Relaxed structures from a DFT study of SiMe4 adsorbed on bare W(110)

They can include metastable forms and reference structures, such as a clean host or a free molecule. Learned potentials proposed many of the starting structures, and made any amorphous part.

A slab (C4H12SiW64), relaxed in r2SCAN+rVV10 with the first 32 atoms held:
81
Lattice="10.9511 0 0 -3.6504 10.3248 0 0 0 28" pbc="T T F"
W 0.913 1.291 5
W 3.65 1.291 5
W 6.388 1.291 5
W 9.126 1.291 5
W 0 3.872 5
W 2.738 3.872 5
W 5.476 3.872 5
W 8.213 3.872 5
W -0.913 6.453 5
W 1.825 6.453 5
W 4.563 6.453 5
W 7.301 6.453 5
W -1.825 9.034 5
W 0.913 9.034 5
W 3.65 9.034 5
W 6.388 9.034 5
W 0 0 7.235
W 2.738 0 7.235
W 5.476 0 7.235
W 8.213 0 7.235
W -0.913 2.581 7.235
W 1.825 2.581 7.235
W 4.563 2.581 7.235
W 7.301 2.581 7.235
W -1.825 5.162 7.235
W 0.913 5.162 7.235
W 3.65 5.162 7.235
W 6.388 5.162 7.235
W -2.738 7.744 7.235
W 0 7.744 7.235
W 2.738 7.744 7.235
W 5.476 7.744 7.235
W 0.909 1.293 9.478
W 3.652 1.29 9.473
W 6.387 1.291 9.479
W 9.127 1.293 9.481
W -0.001 3.872 9.482
W 2.735 3.874 9.478
W 5.476 3.872 9.473
W 8.217 3.869 9.479
W -0.909 6.451 9.479
W 1.824 6.452 9.481
W 4.564 6.452 9.479
W 7.3 6.454 9.473
W -1.825 9.034 9.473
W 0.912 9.035 9.479
W 3.65 9.034 9.482
W 6.389 9.033 9.479
W 2.736 0 11.644
W 5.473 0.002 11.643
W 1.841 2.57 11.614
W 4.562 2.582 11.644
W 7.286 2.577 11.631
W 3.666 5.167 11.629
W 6.39 5.161 11.644
W 9.112 5.173 11.618
W -2.736 7.742 11.644
W 5.478 7.742 11.642
W -0.001 7.758 11.631
W 2.743 7.751 11.641
W 4.558 10.318 11.641
W 7.302 10.308 11.629
W 10.033 2.578 11.684
W 0.914 5.169 11.683
H -0.269 2.2 13.855
H 1.485 4.689 13.857
H 9.27 3.27 14.277
H 0.005 5.659 14.28
C -0.877 2.643 14.68
C 0.865 5.111 14.682
H 9.616 1.793 15.191
H 2.292 2.255 15.228
H 1.511 5.827 15.195
Si 0.313 3.651 15.729
C 1.8 2.601 16.142
H 1.519 1.717 16.72
H 2.538 3.161 16.722
H -1.426 4.876 17.003
C -0.559 4.264 17.262
H -0.909 3.431 17.875
H 0.108 4.874 17.876

A slab (C4H12SiW64), relaxed in r2SCAN+rVV10 with the first 32 atoms held:
81
Lattice="10.9511 0 0 -3.6504 10.3248 0 0 0 28" pbc="T T F"
W 0.913 1.291 5
W 3.65 1.291 5
W 6.388 1.291 5
W 9.126 1.291 5
W 0 3.872 5
W 2.738 3.872 5
W 5.476 3.872 5
W 8.213 3.872 5
W -0.913 6.453 5
W 1.825 6.453 5
W 4.563 6.453 5
W 7.301 6.453 5
W -1.825 9.034 5
W 0.913 9.034 5
W 3.65 9.034 5
W 6.388 9.034 5
W 0 0 7.235
W 2.738 0 7.235
W 5.476 0 7.235
W 8.213 0 7.235
W -0.913 2.581 7.235
W 1.825 2.581 7.235
W 4.563 2.581 7.235
W 7.301 2.581 7.235
W -1.825 5.162 7.235
W 0.913 5.162 7.235
W 3.65 5.162 7.235
W 6.388 5.162 7.235
W -2.738 7.744 7.235
W 0 7.744 7.235
W 2.738 7.744 7.235
W 5.476 7.744 7.235
W 0.911 1.291 9.479
W 3.652 1.292 9.481
W 6.384 1.293 9.479
W 9.126 1.29 9.473
W -0.001 3.872 9.473
W 2.741 3.869 9.478
W 5.476 3.871 9.482
W 8.21 3.874 9.479
W -0.912 6.452 9.479
W 1.824 6.454 9.472
W 4.566 6.451 9.478
W 7.3 6.451 9.481
W -1.825 9.034 9.482
W 0.913 9.033 9.478
W 3.65 9.034 9.473
W 6.387 9.035 9.479
W 8.211 0.002 11.644
W 10.948 0.001 11.643
W 1.809 2.577 11.628
W 7.314 2.572 11.62
W 10.036 2.582 11.644
W -1.812 5.166 11.632
W 0.913 5.161 11.643
W 3.634 5.174 11.613
W -2.733 7.75 11.641
W 0.002 7.742 11.643
W 2.739 7.744 11.643
W 5.474 7.759 11.629
W -0.918 10.317 11.64
W 1.826 10.31 11.632
W 4.562 2.574 11.684
W 6.393 5.165 11.68
H 3.978 3.047 13.838
H 5.765 5.54 13.871
H 5.455 2.09 14.31
H 7.146 4.47 14.366
C 4.58 2.634 14.683
C 6.327 5.1 14.728
H 3.131 5.498 15.096
H 3.924 1.918 15.183
H 6.763 5.953 15.253
Si 5.081 4.113 15.73
C 3.574 5.169 16.042
H 2.805 4.619 16.59
H 3.821 6.064 16.618
H 6.74 2.906 17.126
C 5.862 3.526 17.322
H 5.158 2.932 17.909
H 6.181 4.371 17.937

A slab (C4H12SiW64), relaxed in r2SCAN+rVV10 with the first 32 atoms held:
81
Lattice="10.9511 0 0 -3.6504 10.3248 0 0 0 28" pbc="T T F"
W 0.913 1.291 5
W 3.65 1.291 5
W 6.388 1.291 5
W 9.126 1.291 5
W 0 3.872 5
W 2.738 3.872 5
W 5.476 3.872 5
W 8.213 3.872 5
W -0.913 6.453 5
W 1.825 6.453 5
W 4.563 6.453 5
W 7.301 6.453 5
W -1.825 9.034 5
W 0.913 9.034 5
W 3.65 9.034 5
W 6.388 9.034 5
W 0 0 7.235
W 2.738 0 7.235
W 5.476 0 7.235
W 8.213 0 7.235
W -0.913 2.581 7.235
W 1.825 2.581 7.235
W 4.563 2.581 7.235
W 7.301 2.581 7.235
W -1.825 5.162 7.235
W 0.913 5.162 7.235
W 3.65 5.162 7.235
W 6.388 5.162 7.235
W -2.738 7.744 7.235
W 0 7.744 7.235
W 2.738 7.744 7.235
W 5.476 7.744 7.235
W 0.912 1.29 9.482
W 3.65 1.29 9.476
W 6.387 1.292 9.477
W 9.125 1.289 9.48
W 0.001 3.873 9.48
W 2.739 3.871 9.477
W 5.477 3.872 9.475
W 8.213 3.872 9.48
W -0.914 6.454 9.476
W 1.825 6.455 9.478
W 4.558 6.457 9.48
W 7.301 6.452 9.475
W -1.825 9.035 9.476
W 0.917 9.031 9.48
W 3.649 9.034 9.478
W 6.389 9.033 9.477
W 0.003 0.003 11.642
W 2.739 -0.001 11.643
W 5.475 0.013 11.632
W 8.218 0.009 11.632
W -0.913 2.581 11.649
W 1.824 2.578 11.643
W 4.564 2.579 11.643
W 7.301 2.584 11.643
W 3.651 5.145 11.626
W 0.905 5.153 11.632
W 6.388 5.162 11.639
W 9.123 5.161 11.643
W -2.735 7.744 11.642
W -0.013 7.74 11.631
W 5.492 7.749 11.627
W 2.73 7.748 11.693
H 3.263 7.272 13.718
C 2.756 7.708 14.62
H 2.755 8.797 14.572
H 1.737 7.326 14.685
H 5.986 7.442 14.701
H 4.339 4.891 14.818
C 5.595 7.755 15.677
H 5.585 8.848 15.689
C 3.939 5.179 15.798
H 2.943 4.738 15.888
Si 3.896 7.038 15.972
H 6.311 7.417 16.43
H 4.579 4.718 16.555
C 3.228 7.548 17.641
H 3.186 8.635 17.736
H 2.221 7.157 17.802
H 3.864 7.169 18.445

A slab (C4H12SiW64), relaxed in r2SCAN+rVV10 with the first 32 atoms held:
81
Lattice="10.9511 0 0 -3.6504 10.3248 0 0 0 28" pbc="T T F"
W 0.913 1.291 5
W 3.65 1.291 5
W 6.388 1.291 5
W 9.126 1.291 5
W 0 3.872 5
W 2.738 3.872 5
W 5.476 3.872 5
W 8.213 3.872 5
W -0.913 6.453 5
W 1.825 6.453 5
W 4.563 6.453 5
W 7.301 6.453 5
W -1.825 9.034 5
W 0.913 9.034 5
W 3.65 9.034 5
W 6.388 9.034 5
W 0 0 7.235
W 2.738 0 7.235
W 5.476 0 7.235
W 8.213 0 7.235
W -0.913 2.581 7.235
W 1.825 2.581 7.235
W 4.563 2.581 7.235
W 7.301 2.581 7.235
W -1.825 5.162 7.235
W 0.913 5.162 7.235
W 3.65 5.162 7.235
W 6.388 5.162 7.235
W -2.738 7.744 7.235
W 0 7.744 7.235
W 2.738 7.744 7.235
W 5.476 7.744 7.235
W 0.913 1.292 9.478
W 3.647 1.293 9.479
W 6.389 1.29 9.476
W 9.125 1.292 9.478
W 0.005 3.869 9.481
W 2.736 3.871 9.48
W 5.477 3.871 9.476
W 8.213 3.873 9.476
W -0.913 6.453 9.474
W 1.824 6.454 9.477
W 4.562 6.452 9.48
W 7.3 6.453 9.479
W -1.825 9.034 9.476
W 0.913 9.035 9.475
W 3.65 9.034 9.481
W 6.389 9.036 9.481
W 5.475 0.003 11.642
W 8.211 -0.001 11.645
W 4.579 2.585 11.626
W 7.302 2.581 11.644
W 10.025 2.577 11.629
W 0.912 5.177 11.636
W 3.659 5.172 11.632
W 6.391 5.164 11.643
W 9.122 5.162 11.637
W -0.001 7.748 11.637
W 2.739 7.75 11.64
W 5.476 7.744 11.649
W 8.213 7.74 11.642
W -0.911 10.313 11.629
W 7.295 10.317 11.634
W 1.826 2.58 11.687
H 2.392 2.937 13.784
H 0.993 5.664 14.329
H 0.847 2.212 14.439
C 1.866 2.523 14.68
H 3.888 5.059 14.893
H 2.437 1.649 14.997
H -0.327 4.838 15.173
C 0.677 5.25 15.299
Si 1.901 3.967 15.894
C 3.625 4.687 15.89
H 0.611 6.101 15.983
H 4.377 3.944 16.167
H 3.713 5.527 16.582
H 0.428 2.909 17.59
C 1.427 3.35 17.593
H 2.127 2.59 17.949
H 1.427 4.168 18.318

A slab (C4H12SiW64), relaxed in rev-vdW-DF2 with the first 32 atoms held:
81
Lattice="10.9873 0 0 -3.6624 10.3589 0 0 0 28.0924" pbc="T T F"
W 0.916 1.295 5.016
W 3.662 1.295 5.016
W 6.409 1.295 5.016
W 9.156 1.295 5.016
W 0 3.885 5.016
W 2.747 3.885 5.016
W 5.494 3.885 5.016
W 8.24 3.885 5.016
W -0.916 6.474 5.016
W 1.831 6.474 5.016
W 4.578 6.474 5.016
W 7.325 6.474 5.016
W -1.831 9.064 5.016
W 0.916 9.064 5.016
W 3.662 9.064 5.016
W 6.409 9.064 5.016
W 0 0 7.259
W 2.747 0 7.259
W 5.494 0 7.259
W 8.24 0 7.259
W -0.916 2.59 7.259
W 1.831 2.59 7.259
W 4.578 2.59 7.259
W 7.325 2.59 7.259
W -1.831 5.179 7.259
W 0.916 5.179 7.259
W 3.662 5.179 7.259
W 6.409 5.179 7.259
W -2.747 7.77 7.259
W 0 7.77 7.259
W 2.747 7.77 7.259
W 5.494 7.77 7.259
W 0.913 1.296 9.505
W 3.664 1.294 9.501
W 6.408 1.295 9.505
W 9.157 1.297 9.508
W -0.001 3.885 9.509
W 2.748 3.885 9.504
W 5.494 3.884 9.502
W 8.243 3.882 9.506
W -0.915 6.475 9.504
W 1.829 6.472 9.508
W 4.579 6.474 9.506
W 7.324 6.475 9.502
W -1.831 9.064 9.502
W 0.916 9.064 9.506
W 3.663 9.064 9.509
W 6.41 9.063 9.505
W 2.746 0.001 11.674
W 5.492 0 11.675
W 1.844 2.587 11.655
W 4.579 2.59 11.675
W 7.314 2.587 11.666
W 10.069 2.589 11.705
W 0.92 5.186 11.685
W 3.671 5.181 11.668
W 6.411 5.179 11.675
W 9.15 5.189 11.659
W -2.746 7.768 11.675
W 0 7.777 11.669
W 2.749 7.772 11.677
W 5.495 7.767 11.675
W 7.326 10.346 11.662
W 4.573 10.352 11.672
H -0.351 2.333 13.924
H 1.33 4.933 14.187
H 9.248 3.293 14.608
C -0.9 2.627 14.859
H 2.331 2.22 15.029
H -0.05 5.756 14.987
C 0.834 5.123 15.166
H 9.682 1.693 15.277
H 1.557 5.702 15.763
C 1.913 2.383 16.037
Si 0.386 3.474 15.957
H 1.682 1.394 16.463
H 2.704 2.84 16.652
H -1.246 4.383 17.613
C -0.342 3.757 17.666
H -0.619 2.805 18.143
H 0.38 4.264 18.323

A slab (C4H12SiW64), relaxed in vdW-DF2 with the first 32 atoms held:
81
Lattice="11.2424 0 0 -3.7475 10.5994 0 0 0 28.7448" pbc="T T F"
W 0.937 1.325 5.133
W 3.747 1.325 5.133
W 6.558 1.325 5.133
W 9.369 1.325 5.133
W 0 3.975 5.133
W 2.811 3.975 5.133
W 5.622 3.975 5.133
W 8.431 3.975 5.133
W -0.937 6.625 5.133
W 1.873 6.625 5.133
W 4.684 6.625 5.133
W 7.495 6.625 5.133
W -1.874 9.274 5.133
W 0.937 9.274 5.133
W 3.747 9.274 5.133
W 6.558 9.274 5.133
W 0 0 7.428
W 2.811 0 7.428
W 5.622 0 7.428
W 8.431 0 7.428
W -0.937 2.65 7.428
W 1.873 2.65 7.428
W 4.684 2.65 7.428
W 7.495 2.65 7.428
W -1.874 5.299 7.428
W 0.937 5.299 7.428
W 3.747 5.299 7.428
W 6.558 5.299 7.428
W -2.811 7.95 7.428
W 0 7.95 7.428
W 2.811 7.95 7.428
W 5.622 7.95 7.428
W 0.937 1.325 9.729
W 3.748 1.324 9.728
W 6.558 1.325 9.73
W 9.369 1.325 9.73
W 0 3.975 9.73
W 2.811 3.974 9.729
W 5.621 3.974 9.73
W 8.431 3.975 9.729
W -0.937 6.625 9.729
W 1.873 6.624 9.73
W 4.684 6.624 9.73
W 7.494 6.625 9.729
W -1.874 9.274 9.73
W 0.937 9.274 9.73
W 3.748 9.274 9.731
W 6.558 9.275 9.73
W 5.621 0 11.95
W 1.876 2.648 11.946
W 7.493 2.65 11.948
W 10.304 2.649 11.949
W 4.686 2.65 11.948
W 0.937 5.302 11.949
W 3.75 5.301 11.948
W 9.367 5.301 11.945
W 0 7.951 11.948
W -0.937 10.598 11.948
W 4.684 10.598 11.95
W 7.495 10.597 11.947
W 6.558 5.3 11.95
W -2.811 7.949 11.95
W 5.621 7.949 11.951
W 2.811 7.95 11.95
H 2.119 2.425 15.02
H 10.232 2.73 14.95
H 0.826 5.282 15.004
C 10.229 2.737 16.047
C 2.067 2.432 16.115
C 0.792 5.254 16.1
H 1.987 1.39 16.442
H 10.084 1.704 16.378
H 9.356 3.317 16.364
H -0.045 5.885 16.415
H 3.02 2.826 16.483
H 1.715 5.713 16.466
Si 0.601 3.471 16.722
C 0.556 3.46 18.617
H 0.446 2.444 19.005
H 1.475 3.878 19.038
H -0.282 4.052 18.997
